Relaxed point defects in Pd3Ti (I4/mmm)

Each is one defect in a periodic cell, named by the atoms that it adds and removes. Nearby atoms may have rearranged, and its site needn't be the most stable one. Unless it was free, the lattice is the bulk crystal's, which may come from another functional.

One Ti vacancy (Pd48Ti15), relaxed in r2SCAN:
63
Lattice="0 7.811 7.7837 7.811 0 7.7837 15.622 15.622 15.5675" pbc="T T T"
Pd 1.954 1.954 3.892
Ti 3.905 3.905 3.892
Pd 3.914 1.955 5.841
Pd 1.955 3.914 5.841
Pd 5.856 3.897 5.841
Pd 3.897 5.856 5.841
Pd 3.905 3.905 7.784
Pd 7.811 3.905 7.784
Ti 5.863 5.863 7.771
Pd 3.905 7.811 7.784
Pd 7.811 1.951 9.717
Pd 5.856 3.914 9.727
Pd 3.914 5.856 9.727
Pd 7.811 5.865 9.73
Pd 1.951 7.811 9.717
Pd 5.865 7.811 9.73
Pd 9.757 7.811 9.73
Pd 7.811 9.757 9.73
Ti 7.811 3.912 11.676
Pd 5.86 5.86 11.676
Pd 9.762 5.86 11.676
Ti 3.912 7.811 11.676
Ti 7.811 7.811 11.676
Ti 11.71 7.811 11.676
Pd 5.86 9.762 11.676
Pd 9.762 9.762 11.676
Ti 7.811 11.71 11.676
Ti 11.716 11.716 11.676
Pd 7.811 5.865 13.622
Pd 5.865 7.811 13.622
Pd 9.757 7.811 13.622
Pd 13.671 7.811 13.634
Pd 7.811 9.757 13.622
Pd 11.708 9.766 13.624
Pd 9.766 11.708 13.624
Pd 13.667 11.725 13.624
Pd 7.811 13.671 13.634
Pd 11.725 13.667 13.624
Ti 9.759 9.759 15.58
Ti 13.674 9.759 15.555
Pd 11.716 11.716 15.567
Pd 15.622 11.716 15.567
Ti 9.759 13.674 15.555
Ti 13.674 13.674 15.58
Pd 11.716 15.622 15.567
Pd 15.622 15.622 15.583
Pd 11.725 9.766 17.511
Pd 9.766 11.725 17.511
Pd 13.667 11.708 17.511
Pd 11.708 13.667 17.511
Pd 15.622 13.671 17.501
Pd 13.671 15.622 17.501
Pd 13.668 13.668 19.459
Pd 17.576 13.668 19.459
Pd 13.668 17.576 19.459
Pd 17.573 15.622 21.417
Pd 15.622 17.573 21.417
Pd 15.622 15.622 23.335
Ti 17.57 17.57 23.339
Ti 21.485 17.57 23.364
Ti 17.57 21.485 23.364
Pd 19.519 17.577 25.294
Pd 17.577 19.519 25.294

One Pd vacancy (Pd47Ti16), relaxed in r2SCAN:
63
Lattice="0 7.811 7.7837 7.811 0 7.7837 15.622 15.622 15.5675" pbc="T T T"
Ti 3.905 0 3.892
Ti 0 3.905 3.892
Ti 3.905 3.905 3.892
Pd 3.902 1.95 5.827
Pd 1.95 3.902 5.827
Ti 5.847 1.964 7.784
Pd 3.905 3.905 7.784
Pd 7.811 3.927 7.784
Ti 1.964 5.847 7.784
Ti 5.863 5.863 7.784
Pd 3.927 7.811 7.784
Pd 7.811 7.811 7.784
Pd 7.811 1.927 9.646
Pd 1.927 7.811 9.646
Pd 9.761 3.909 9.741
Pd 7.811 5.863 9.74
Pd 5.863 7.811 9.74
Pd 9.759 7.811 9.74
Pd 3.909 9.761 9.741
Pd 7.811 9.759 9.74
Pd 5.878 5.878 11.7
Pd 9.744 5.878 11.7
Ti 7.811 7.811 11.706
Ti 11.716 7.811 11.676
Pd 5.878 9.744 11.7
Pd 9.744 9.744 11.7
Ti 7.811 11.716 11.676
Ti 11.716 11.716 11.676
Pd 11.72 5.861 13.61
Pd 11.72 9.761 13.61
Pd 5.861 11.72 13.61
Pd 9.761 11.72 13.61
Pd 9.738 7.811 13.705
Pd 7.811 9.738 13.705
Ti 9.775 9.775 15.567
Ti 13.674 9.759 15.567
Pd 11.716 11.716 15.567
Pd 15.622 11.695 15.567
Ti 9.759 13.674 15.567
Ti 13.658 13.658 15.567
Pd 11.695 15.622 15.567
Pd 15.622 13.695 17.429
Pd 13.695 15.622 17.429
Pd 13.672 11.713 17.525
Pd 17.572 11.713 17.525
Pd 11.713 13.672 17.525
Pd 11.713 17.572 17.525
Pd 13.689 13.689 19.435
Pd 17.555 13.689 19.435
Ti 15.622 15.622 19.429
Pd 13.689 17.555 19.435
Pd 17.555 17.555 19.435
Pd 15.622 13.674 21.395
Pd 19.524 13.672 21.394
Pd 13.674 15.622 21.395
Pd 17.57 15.622 21.395
Pd 15.622 17.57 21.395
Pd 13.672 19.524 21.394
Pd 21.506 15.622 21.489
Pd 15.622 21.506 21.489
Ti 17.57 17.57 23.351
Pd 21.483 19.531 25.308
Pd 19.531 21.483 25.308
